Relaxed structures from a DFT study of a C dangling bond (backed by three Si, a C adatom on the hollow site) near the interface of SiO2 on the polar faces of 4H-SiC (model 3)

They can include metastable forms and reference structures, such as a clean host or a free molecule. Learned potentials proposed many of the starting structures, and made any amorphous part.

A periodic cell (C91H7O62Si119, charge +1), relaxed in HSE06:
279
Lattice="11.0972 0 0 -0.4268 11.089 0 -0.2774 0.1456 26.3739" pbc="T T T"
C 4.113 4.494 0.614
C 3.269 7.484 0.598
C 8.028 0.788 0.683
C 5.024 1.525 0.712
C 10.124 3.013 0.742
C 7.129 3.764 0.688
C 5.503 9.645 0.691
C 0.034 0.054 0.761
C 1.951 2.182 0.759
C 1.148 5.221 0.757
C 9.29 5.968 0.803
C 6.306 6.71 0.773
C 0.329 8.173 0.803
C 8.507 8.979 0.824
C 2.407 10.412 0.844
Si 3.708 2.751 1.244
Si 9.767 1.264 1.284
Si 6.732 2.027 1.316
Si 0.721 3.497 1.347
Si 8.842 4.243 1.328
Si 5.841 4.981 1.309
Si 2.86 5.74 1.271
Si 5.005 7.941 1.309
Si 4.182 10.884 1.29
Si -0.111 6.456 1.375
Si 8.023 7.205 1.356
Si 2.025 8.658 1.38
Si 10.224 9.446 1.415
Si 7.171 10.182 1.374
Si 1.621 0.544 1.631
C 9.725 1.275 3.21
C 6.723 2.021 3.208
C 3.717 2.76 3.174
C 0.742 3.498 3.24
C 8.849 4.236 3.225
C 5.853 4.979 3.202
C 2.88 5.73 3.186
C 8.011 7.215 3.241
C 5.004 7.941 3.208
C 7.162 10.161 3.248
C 4.164 10.887 3.207
C -0.103 6.459 3.261
C 2.036 8.665 3.269
C 10.172 9.425 3.293
C 1.61 0.543 3.423
Si 6.296 0.297 3.848
Si 8.435 2.508 3.838
Si 5.431 3.255 3.82
Si 2.454 4.001 3.83
Si 7.57 5.474 3.838
Si 4.578 6.215 3.833
Si 3.341 1.048 3.888
Si 0.306 1.793 3.909
Si 10.56 4.735 3.862
Si 1.606 6.943 3.872
Si 9.721 7.695 3.881
Si 6.718 8.431 3.851
Si 3.738 9.168 3.863
Si 0.764 9.884 3.947
Si 8.875 10.652 3.875
C 6.297 0.293 5.745
C 8.433 2.511 5.74
C 5.438 3.255 5.724
C 2.459 3.999 5.738
C 7.573 5.474 5.739
C 4.583 6.215 5.733
C 6.718 8.426 5.748
C 3.327 1.045 5.777
C 0.317 1.787 5.792
C 10.568 4.739 5.759
C 1.608 6.95 5.769
C 9.716 7.694 5.775
C 3.736 9.172 5.762
C 0.758 9.899 5.823
C 8.865 10.646 5.77
Si 6.72 2.021 6.344
Si 5.861 4.983 6.344
Si 1.608 0.552 6.399
Si 9.709 1.284 6.381
Si 3.738 2.773 6.366
Si 0.754 3.514 6.381
Si 8.86 4.242 6.351
Si 2.884 5.72 6.372
Si -0.099 6.464 6.385
Si 8.004 7.199 6.364
Si 5.01 7.935 6.368
Si 2.038 8.668 6.407
Si 10.141 9.414 6.408
Si 7.153 10.148 6.366
Si 4.169 10.893 6.38
C 6.717 2.017 8.234
C 8.868 4.248 8.24
C 5.859 4.984 8.238
C 1.603 0.553 8.298
C 9.713 1.279 8.263
C 3.73 2.772 8.256
C 0.758 3.514 8.277
C 2.88 5.723 8.269
C -0.092 6.474 8.282
C 8.011 7.202 8.256
C 5.007 7.931 8.263
C 2.033 8.673 8.301
C 10.143 9.418 8.303
C 7.153 10.139 8.259
C 4.16 10.89 8.267
Si 7.153 3.752 8.82
Si 10.989 0.055 8.92
Si 8.004 0.78 8.853
Si 5 1.534 8.864
Si 2.034 2.281 8.909
Si 10.143 3.004 8.867
Si 4.149 4.49 8.881
Si 1.178 5.239 8.909
Si 9.299 5.978 8.874
Si 6.304 6.711 8.86
Si 3.303 7.437 8.918
Si 0.328 8.195 8.941
Si 8.442 8.918 8.91
Si 5.442 9.655 8.879
Si 2.455 10.4 8.912
C 7.997 0.771 10.734
C 7.157 3.753 10.691
C 6.314 6.713 10.747
C -0.115 0.062 10.834
C 4.99 1.534 10.757
C 2.033 2.289 10.822
C 10.141 2.995 10.756
C 4.143 4.49 10.786
C 1.174 5.243 10.813
C 9.316 5.982 10.77
C 3.294 7.432 10.832
C 8.454 8.912 10.827
C 5.439 9.648 10.768
C 2.452 10.406 10.81
C 0.333 8.209 10.866
Si 6.717 2.025 11.261
Si 8.868 4.246 11.29
Si 5.876 4.981 11.284
Si 1.603 0.558 11.428
Si 9.67 1.286 11.398
Si 3.744 2.776 11.44
Si 0.733 3.521 11.404
Si 8.023 7.172 11.405
Si 5.016 7.918 11.383
Si 7.148 10.138 11.377
Si 4.168 10.888 11.385
Si 2.868 5.706 11.472
Si -0.085 6.479 11.462
Si 2.047 8.698 11.488
Si 10.149 9.438 11.506
C 6.707 2.007 13.092
C 8.888 4.259 13.14
C 5.864 4.984 13.125
C 1.601 0.593 13.313
C 9.624 1.287 13.33
C 0.694 3.527 13.286
C 8.035 7.145 13.337
C 5.026 7.88 13.258
C 7.137 10.118 13.255
C 4.189 10.887 13.272
C 3.76 2.779 13.429
C 2.863 5.679 13.436
C -0.063 6.492 13.387
C 2.081 8.729 13.425
C 10.156 9.468 13.469
Si 6.318 0.326 13.78
Si 0.248 1.801 13.835
Si 8.335 2.6 13.784
Si 5.554 3.278 13.812
Si 7.555 5.371 13.806
Si 6.73 8.369 13.834
Si 3.348 1.014 13.914
Si 10.516 4.771 13.906
Si 4.622 6.15 13.873
Si 2.367 3.926 14.039
Si 1.654 7.008 14.043
Si 9.727 7.7 14.011
Si 3.854 9.162 13.963
Si 8.777 10.652 13.994
Si 0.808 9.999 14.066
C 7.147 3.752 14.922
O 6.468 0.587 15.382
O 0.072 1.879 15.44
O 3.416 0.85 15.532
O 10.168 4.831 15.521
O 4.88 5.92 15.466
H 9.679 7.663 15.491
O 6.716 8.245 15.453
O 4.247 9.143 15.584
O 8.46 10.685 15.62
O 2.034 3.634 15.66
O 1.791 7.216 15.672
O 1.013 10.256 15.704
Si 0.996 2.651 16.515
Si 5.565 8.737 16.485
Si 7.119 11.111 16.453
Si 2.395 0.174 16.595
Si 10.505 4.894 17.109
Si 4.728 6.031 17.068
Si 1.877 6.761 17.229
O 1.69 1.452 17.32
O 6.31 9.949 17.255
O 7.923 1.207 17.455
O -0.012 3.435 17.5
O 0.602 5.869 17.457
O 3.191 5.872 17.466
O 5.232 7.519 17.486
O 5.529 4.834 17.764
O 2.722 10.543 17.807
O 9.333 5.517 18.031
O 1.84 7.84 18.424
Si 7.625 1.663 18.96
O 7.064 3.174 19
Si 5.751 4.093 19.189
O 10.527 7.655 19.421
Si 2.594 10.541 19.426
Si 9.63 6.29 19.458
O 4.491 3.172 19.61
O 6.549 0.678 19.673
Si 0.926 8.223 19.725
O 9.02 1.583 19.771
O 1.173 9.832 19.826
O 3.846 9.626 19.91
O 3.076 0.95 20.049
O 8.182 6.715 20.003
O 6.004 5.228 20.302
O 10.411 5.191 20.366
O 5.875 7.869 20.513
Si 3.862 2.19 20.749
Si 6.78 6.56 20.781
Si 4.783 8.943 21.039
O 1.37 7.633 21.174
Si 6.294 0.605 21.286
Si 9.075 1.672 21.38
O 5.041 1.546 21.652
O 2.946 3.069 21.737
O 5.596 10.166 21.738
O 9.454 3.166 21.804
Si 10.368 4.487 21.82
O 10.128 0.634 22.012
O 7.616 1.243 21.963
O 3.814 8.152 22.047
O 2.808 5.713 22.096
Si 2.479 7.287 22.305
O 0.715 4.15 22.424
O 7.118 6.365 22.353
Si 2.313 4.264 22.616
O 9.64 5.524 22.797
O 8.76 9.624 23.281
Si 8.251 5.982 23.43
Si 9.504 11.051 23.46
O 2.029 7.601 23.865
O -0.126 11.038 24.132
O 2.712 4.19 24.199
O 8.661 7.265 24.3
Si 8.068 8.731 24.437
O 9.02 0.817 24.475
O 7.747 4.915 24.503
O 6.463 8.627 24.544
O 5.271 4.117 24.628
O 7.147 2.429 24.68
O 3.969 9.105 24.704
O 5.953 11.106 24.689
O 4.077 6.399 24.776
Si 3.912 4.817 25.115
Si 3.174 7.728 25.06
Si 7.589 0.99 25.203
Si 6.752 3.874 25.207
Si 5.389 9.674 25.209
Si 0.821 0.399 25.58
O 1.361 1.969 25.734
O 8.553 9.405 25.815
O 1.742 10.557 25.812
H 4.754 1.653 25.988
H 9.882 3.182 26.019
H 0.816 5.358 26.033
H 9.042 6.133 26.087
H 6.047 6.858 26.053
H 0.05 8.33 26.081

A periodic cell (C91H7O62Si119, net moment 1 μB), relaxed in HSE06:
279
Lattice="11.0972 0 0 -0.4268 11.089 0 -0.2774 0.1456 26.3739" pbc="T T T"
C 4.113 4.494 0.609
C 3.269 7.484 0.591
C 8.028 0.789 0.678
C 5.023 1.526 0.707
C 10.124 3.013 0.737
C 7.128 3.765 0.683
C 5.503 9.646 0.685
C 0.033 0.055 0.755
C 1.951 2.183 0.753
C 1.148 5.221 0.751
C 9.29 5.969 0.797
C 6.306 6.71 0.767
C 0.328 8.173 0.798
C 8.507 8.98 0.819
C 2.406 10.412 0.837
Si 3.708 2.751 1.242
Si 9.767 1.265 1.282
Si 6.732 2.028 1.314
Si 0.721 3.498 1.345
Si 8.842 4.244 1.326
Si 5.841 4.981 1.307
Si 2.86 5.74 1.269
Si 5.005 7.941 1.306
Si 4.182 10.885 1.287
Si -0.111 6.456 1.373
Si 8.023 7.205 1.353
Si 2.025 8.659 1.377
Si 10.224 9.447 1.412
Si 7.171 10.183 1.371
Si 1.62 0.544 1.627
C 9.725 1.275 3.204
C 6.723 2.021 3.202
C 3.717 2.761 3.168
C 0.742 3.498 3.235
C 8.849 4.237 3.219
C 5.853 4.979 3.196
C 2.88 5.73 3.18
C 8.011 7.216 3.235
C 5.004 7.941 3.201
C 7.162 10.162 3.242
C 4.164 10.887 3.201
C -0.103 6.459 3.255
C 2.036 8.666 3.263
C 10.173 9.426 3.287
C 1.61 0.543 3.416
Si 6.297 0.297 3.847
Si 8.435 2.509 3.837
Si 5.431 3.255 3.82
Si 2.454 4.001 3.829
Si 7.571 5.474 3.838
Si 4.579 6.215 3.832
Si 6.718 8.432 3.849
Si 3.341 1.048 3.887
Si 0.306 1.793 3.908
Si 10.56 4.736 3.862
Si 1.606 6.944 3.871
Si 9.721 7.696 3.88
Si 3.738 9.168 3.862
Si 0.764 9.885 3.946
Si 8.875 10.652 3.874
C 6.298 0.293 5.739
C 8.434 2.511 5.734
C 5.439 3.255 5.718
C 2.459 4 5.731
C 7.574 5.474 5.733
C 4.583 6.216 5.728
C 6.718 8.427 5.741
C 3.327 1.045 5.771
C 0.317 1.787 5.786
C 10.569 4.739 5.754
C 1.608 6.95 5.762
C 9.716 7.694 5.769
C 3.737 9.172 5.756
C 0.758 9.9 5.818
C 8.866 10.646 5.764
Si 6.72 2.021 6.347
Si 5.862 4.983 6.346
Si 1.608 0.552 6.402
Si 9.71 1.284 6.381
Si 3.739 2.773 6.367
Si 0.755 3.514 6.383
Si 8.86 4.242 6.354
Si 2.885 5.72 6.373
Si -0.098 6.464 6.386
Si 8.005 7.199 6.365
Si 5.011 7.935 6.369
Si 2.039 8.668 6.408
Si 10.141 9.414 6.41
Si 7.153 10.148 6.368
Si 4.169 10.893 6.381
C 6.718 2.018 8.228
C 3.732 2.772 8.247
C 8.869 4.247 8.234
C 5.86 4.984 8.232
C 8.012 7.202 8.247
C 1.604 0.553 8.294
C 9.714 1.279 8.255
C 0.76 3.513 8.27
C 2.881 5.723 8.262
C -0.092 6.474 8.275
C 5.007 7.932 8.256
C 2.034 8.673 8.295
C 10.143 9.418 8.298
C 7.155 10.139 8.254
C 4.161 10.89 8.261
Si 7.154 3.752 8.829
Si 10.988 0.056 8.925
Si 8.006 0.781 8.856
Si 5.001 1.535 8.867
Si 2.038 2.282 8.914
Si 10.144 3.003 8.87
Si 4.15 4.488 8.884
Si 1.179 5.239 8.908
Si 9.298 5.978 8.876
Si 6.306 6.711 8.862
Si 3.304 7.437 8.919
Si 0.328 8.195 8.942
Si 8.442 8.915 8.914
Si 5.443 9.656 8.879
Si 2.456 10.401 8.913
C 8 0.769 10.727
C 4.991 1.535 10.75
C 10.145 2.993 10.747
C 7.159 3.754 10.692
C 6.315 6.714 10.738
C 10.981 0.065 10.832
C 2.041 2.289 10.819
C 4.142 4.489 10.775
C 1.173 5.242 10.805
C 9.316 5.983 10.759
C 3.296 7.433 10.826
C 8.454 8.906 10.825
C 5.44 9.649 10.762
C 2.453 10.406 10.805
C 0.335 8.21 10.859
Si 6.719 2.022 11.274
Si 8.877 4.247 11.303
Si 5.872 4.984 11.297
Si 1.604 0.56 11.429
Si 9.665 1.291 11.415
Si 0.735 3.518 11.403
Si 8.022 7.161 11.423
Si 5.021 7.918 11.381
Si 7.152 10.138 11.376
Si 4.169 10.891 11.384
Si 3.755 2.779 11.458
Si 2.869 5.703 11.47
Si -0.088 6.479 11.456
Si 2.048 8.697 11.487
Si 10.148 9.438 11.506
C 6.712 1.995 13.085
C 8.91 4.261 13.127
C 5.85 4.994 13.113
C 7.139 10.112 13.248
C 1.604 0.594 13.31
C 9.613 1.301 13.336
C 0.706 3.525 13.281
C 8.028 7.116 13.345
C 5.026 7.885 13.252
C 4.188 10.886 13.266
C 3.786 2.784 13.434
C 2.86 5.681 13.427
C -0.062 6.495 13.373
C 2.081 8.727 13.422
C 10.155 9.466 13.465
Si 6.322 0.331 13.764
Si 0.239 1.801 13.828
Si 8.294 2.646 13.833
Si 6.739 8.356 13.827
Si 3.357 1.026 13.906
Si 5.626 3.299 13.863
Si 10.516 4.77 13.883
Si 7.539 5.29 13.854
Si 4.627 6.146 13.853
Si 2.383 3.919 14.029
Si 1.648 7.003 14.03
Si 9.715 7.69 14
Si 3.857 9.164 13.955
Si 8.776 10.663 13.984
Si 0.806 10 14.058
C 7.158 3.737 15.011
O 6.45 0.55 15.376
O 0.085 1.874 15.437
O 6.713 8.251 15.449
O 3.417 0.849 15.528
O 10.218 4.848 15.51
O 4.849 5.945 15.459
H 9.691 7.66 15.482
O 4.238 9.14 15.582
O 8.459 10.681 15.615
O 2.044 3.638 15.658
O 1.765 7.2 15.667
O 1.012 10.254 15.701
Si 7.113 11.101 16.439
Si 1.004 2.655 16.504
Si 5.561 8.738 16.475
Si 2.393 0.177 16.583
Si 10.514 4.893 17.097
Si 4.72 6.041 17.056
Si 1.868 6.76 17.222
O 1.696 1.456 17.318
O 6.31 9.943 17.259
O 7.918 1.191 17.451
O -0.005 3.434 17.495
O 0.602 5.867 17.499
O 3.186 5.885 17.476
O 5.229 7.525 17.487
O 5.513 4.849 17.773
O 2.716 10.546 17.803
O 9.335 5.511 18.023
O 1.831 7.855 18.411
Si 7.616 1.662 18.943
O 7.056 3.172 19.002
Si 5.745 4.097 19.178
Si 9.632 6.287 19.442
O 10.522 7.658 19.425
Si 2.589 10.542 19.416
O 4.486 3.176 19.613
O 6.542 0.681 19.671
Si 0.924 8.225 19.713
O 9.01 1.584 19.765
O 1.171 9.835 19.83
O 3.841 9.627 19.907
O 8.184 6.709 19.996
O 3.074 0.948 20.052
O 6.005 5.222 20.307
O 10.409 5.193 20.365
O 5.878 7.869 20.508
Si 3.861 2.189 20.745
Si 6.782 6.557 20.769
Si 4.784 8.942 21.028
O 1.374 7.632 21.163
Si 6.29 0.606 21.279
Si 9.067 1.673 21.37
O 5.038 1.546 21.654
O 2.943 3.065 21.739
O 5.594 10.166 21.732
O 9.451 3.165 21.8
Si 10.365 4.487 21.814
O 10.123 0.637 22.006
O 7.613 1.241 21.962
O 3.819 8.148 22.041
O 2.807 5.711 22.092
O 7.12 6.371 22.345
Si 2.481 7.287 22.294
O 0.712 4.15 22.421
Si 2.31 4.262 22.611
O 9.639 5.519 22.799
O 8.76 9.626 23.276
Si 8.249 5.984 23.423
Si 9.501 11.055 23.453
O 2.032 7.601 23.856
O -0.128 11.043 24.126
O 2.709 4.191 24.196
O 8.661 7.267 24.293
Si 8.068 8.732 24.432
O 9.018 0.818 24.47
O 7.739 4.92 24.497
O 6.463 8.629 24.537
O 5.267 4.113 24.624
O 7.148 2.432 24.675
O 3.97 9.104 24.697
O 5.952 11.108 24.684
O 4.078 6.398 24.77
Si 3.91 4.816 25.112
Si 3.174 7.727 25.054
Si 7.588 0.992 25.2
Si 6.749 3.875 25.204
Si 5.389 9.675 25.205
Si 0.819 0.4 25.576
O 1.36 1.97 25.728
O 8.553 9.406 25.809
O 1.74 10.559 25.804
H 4.753 1.654 25.983
H 9.881 3.182 26.014
H 0.816 5.358 26.028
H 6.048 6.858 26.047
H 9.042 6.133 26.082
H 0.049 8.33 26.075

A periodic cell (C91H7O62Si119, charge -1), relaxed in HSE06:
279
Lattice="11.0972 0 0 -0.4268 11.089 0 -0.2774 0.1456 26.3739" pbc="T T T"
C 4.112 4.495 0.61
C 3.269 7.484 0.589
C 8.027 0.79 0.678
C 5.023 1.526 0.707
C 10.124 3.014 0.736
C 7.127 3.765 0.683
C 5.503 9.646 0.684
C 0.033 0.055 0.754
C 1.951 2.183 0.753
C 1.148 5.221 0.75
C 9.29 5.969 0.795
C 6.306 6.71 0.766
C 0.328 8.173 0.797
C 8.508 8.981 0.818
C 2.406 10.413 0.835
Si 3.707 2.751 1.245
Si 9.766 1.266 1.285
Si 6.731 2.028 1.317
Si 0.721 3.498 1.347
Si 8.842 4.244 1.328
Si 5.84 4.982 1.31
Si 2.859 5.741 1.272
Si 5.005 7.941 1.307
Si 4.181 10.885 1.29
Si -0.111 6.457 1.375
Si 8.023 7.205 1.354
Si 2.025 8.659 1.378
Si 10.224 9.447 1.415
Si 7.171 10.183 1.373
Si 1.62 0.544 1.628
C 9.725 1.276 3.203
C 6.723 2.021 3.201
C 3.717 2.761 3.167
C 0.742 3.498 3.234
C 8.849 4.237 3.218
C 5.853 4.98 3.196
C 2.88 5.731 3.179
C 8.011 7.216 3.234
C 5.004 7.941 3.2
C 7.162 10.162 3.241
C 4.164 10.887 3.2
C -0.102 6.459 3.254
C 2.036 8.666 3.261
C 10.173 9.426 3.286
C 1.61 0.543 3.414
Si 8.435 2.509 3.842
Si 5.432 3.255 3.824
Si 2.454 4.002 3.833
Si 7.571 5.474 3.842
Si 4.579 6.215 3.836
Si 6.297 0.297 3.852
Si 3.34 1.048 3.891
Si 0.307 1.793 3.912
Si 10.56 4.736 3.866
Si 1.606 6.944 3.875
Si 9.722 7.696 3.884
Si 6.718 8.432 3.853
Si 3.739 9.168 3.866
Si 0.764 9.885 3.95
Si 8.875 10.652 3.878
C 6.298 0.293 5.739
C 8.434 2.511 5.734
C 5.439 3.255 5.718
C 2.46 4 5.731
C 7.574 5.474 5.732
C 4.584 6.216 5.727
C 6.718 8.427 5.74
C 3.327 1.044 5.771
C 0.318 1.787 5.785
C 10.569 4.739 5.753
C 1.609 6.95 5.762
C 9.717 7.694 5.768
C 3.737 9.172 5.755
C 0.759 9.9 5.817
C 8.867 10.646 5.763
Si 1.609 0.552 6.409
Si 9.71 1.284 6.387
Si 6.721 2.022 6.354
Si 3.739 2.773 6.373
Si 0.755 3.513 6.389
Si 8.861 4.242 6.361
Si 5.863 4.982 6.354
Si 2.885 5.72 6.38
Si -0.098 6.464 6.393
Si 8.005 7.199 6.371
Si 5.011 7.935 6.375
Si 2.039 8.668 6.414
Si 10.141 9.414 6.416
Si 7.154 10.147 6.374
Si 4.17 10.893 6.387
C 6.719 2.018 8.229
C 3.732 2.771 8.246
C 8.87 4.246 8.234
C 5.861 4.983 8.232
C 8.012 7.201 8.245
C 1.605 0.553 8.294
C 9.715 1.279 8.254
C 0.761 3.512 8.27
C 2.882 5.723 8.263
C -0.091 6.474 8.275
C 5.008 7.932 8.256
C 2.035 8.673 8.295
C 10.144 9.418 8.298
C 7.156 10.139 8.253
C 4.161 10.89 8.261
Si 7.155 3.752 8.842
Si 10.988 0.057 8.934
Si 8.008 0.781 8.865
Si 5.002 1.536 8.877
Si 2.041 2.282 8.923
Si 10.145 3.002 8.878
Si 4.151 4.487 8.893
Si 1.179 5.238 8.915
Si 9.297 5.978 8.883
Si 6.307 6.71 8.871
Si 3.305 7.437 8.926
Si 0.328 8.195 8.948
Si 8.442 8.913 8.923
Si 5.444 9.656 8.886
Si 2.457 10.401 8.92
C 8.003 0.768 10.726
C 10.147 2.991 10.747
C 7.16 3.754 10.698
C 6.316 6.715 10.738
C 10.981 0.066 10.833
C 4.991 1.535 10.75
C 2.046 2.289 10.82
C 4.142 4.488 10.775
C 1.174 5.242 10.805
C 9.316 5.984 10.757
C 3.296 7.432 10.828
C 8.455 8.903 10.824
C 5.441 9.65 10.762
C 2.453 10.405 10.807
C 0.336 8.211 10.858
Si 6.721 2.018 11.293
Si 8.882 4.247 11.32
Si 5.871 4.986 11.316
Si 1.604 0.561 11.437
Si 9.663 1.294 11.434
Si 0.737 3.515 11.41
Si 8.021 7.155 11.442
Si 5.024 7.918 11.389
Si 7.155 10.138 11.383
Si 4.171 10.893 11.392
Si 3.763 2.78 11.481
Si 2.87 5.7 11.477
Si -0.091 6.479 11.46
Si 2.049 8.696 11.495
Si 10.147 9.439 11.513
C 6.71 1.967 13.085
C 8.943 4.269 13.124
C 5.831 5.012 13.114
C 7.142 10.104 13.248
C 1.607 0.594 13.313
C 9.607 1.309 13.341
C 0.718 3.522 13.283
C 8.025 7.103 13.348
C 5.025 7.893 13.255
C 4.183 10.882 13.269
C 3.801 2.788 13.438
C 2.853 5.683 13.426
C -0.06 6.502 13.367
C 2.081 8.725 13.429
C 10.155 9.465 13.466
Si 6.323 0.324 13.759
Si 0.23 1.801 13.825
Si 4.623 6.15 13.848
Si 6.748 8.345 13.825
Si 3.363 1.037 13.906
Si 8.246 2.697 13.876
Si 5.705 3.319 13.908
Si 10.528 4.772 13.872
Si 7.525 5.212 13.897
Si 2.398 3.91 14.027
Si 1.641 6.999 14.029
Si 9.703 7.684 13.995
Si 3.857 9.166 13.959
Si 8.777 10.674 13.979
Si 0.804 10.001 14.056
C 7.168 3.736 15.009
O 6.429 0.503 15.378
O 0.097 1.867 15.439
O 3.416 0.849 15.53
O 10.28 4.872 15.508
O 4.808 5.979 15.462
H 9.696 7.659 15.477
O 6.711 8.255 15.45
O 4.23 9.136 15.59
O 8.46 10.677 15.615
O 2.052 3.638 15.663
O 1.74 7.183 15.673
O 1.01 10.252 15.704
Si 7.11 11.09 16.431
Si 1.01 2.657 16.499
Si 5.561 8.739 16.475
Si 2.39 0.181 16.578
Si 10.523 4.891 17.095
Si 4.714 6.051 17.055
Si 1.86 6.757 17.227
O 1.698 1.458 17.325
O 6.316 9.933 17.271
O 7.916 1.172 17.456
O -0.001 3.431 17.498
O 3.183 5.899 17.499
O 5.231 7.531 17.497
O 0.604 5.86 17.55
O 5.498 4.865 17.791
O 2.711 10.549 17.806
O 9.338 5.508 18.023
O 1.821 7.87 18.405
Si 7.609 1.661 18.932
O 7.049 3.169 19.015
Si 5.742 4.1 19.176
Si 9.634 6.286 19.433
O 10.516 7.664 19.437
Si 2.585 10.544 19.413
O 4.484 3.179 19.625
O 6.536 0.682 19.674
Si 0.92 8.23 19.71
O 9.001 1.583 19.765
O 1.168 9.839 19.842
O 3.836 9.627 19.912
O 8.186 6.706 19.996
O 3.073 0.947 20.061
O 6.008 5.214 20.321
O 10.406 5.198 20.372
O 5.879 7.868 20.509
Si 3.862 2.188 20.749
Si 6.783 6.554 20.764
Si 4.784 8.942 21.024
O 1.376 7.633 21.162
Si 6.288 0.605 21.279
Si 9.06 1.674 21.366
O 5.036 1.544 21.663
O 2.941 3.06 21.749
O 5.592 10.164 21.734
O 9.447 3.164 21.803
Si 10.361 4.486 21.814
O 10.12 0.641 22.005
O 7.611 1.236 21.968
O 3.823 8.144 22.041
O 2.805 5.709 22.094
O 7.123 6.379 22.345
Si 2.482 7.287 22.289
O 0.709 4.148 22.424
Si 2.307 4.261 22.612
O 9.638 5.51 22.812
O 8.762 9.628 23.276
Si 8.246 5.986 23.423
Si 9.5 11.059 23.451
O 2.034 7.601 23.855
O -0.13 11.046 24.125
O 2.704 4.194 24.199
O 8.664 7.27 24.292
Si 8.069 8.734 24.431
O 9.018 0.818 24.471
O 7.726 4.93 24.5
O 6.464 8.632 24.536
O 5.261 4.105 24.626
O 7.153 2.436 24.674
O 3.972 9.103 24.696
O 5.951 11.11 24.685
O 4.08 6.397 24.77
Si 3.907 4.815 25.114
Si 3.176 7.726 25.053
Si 7.588 0.994 25.201
Si 6.746 3.876 25.206
Si 5.39 9.676 25.206
Si 0.818 0.401 25.576
O 1.36 1.971 25.726
O 8.554 9.407 25.808
O 1.74 10.56 25.802
H 4.752 1.655 25.983
H 9.882 3.182 26.013
H 0.816 5.358 26.027
H 6.048 6.857 26.046
H 9.043 6.133 26.081
H 0.049 8.331 26.074
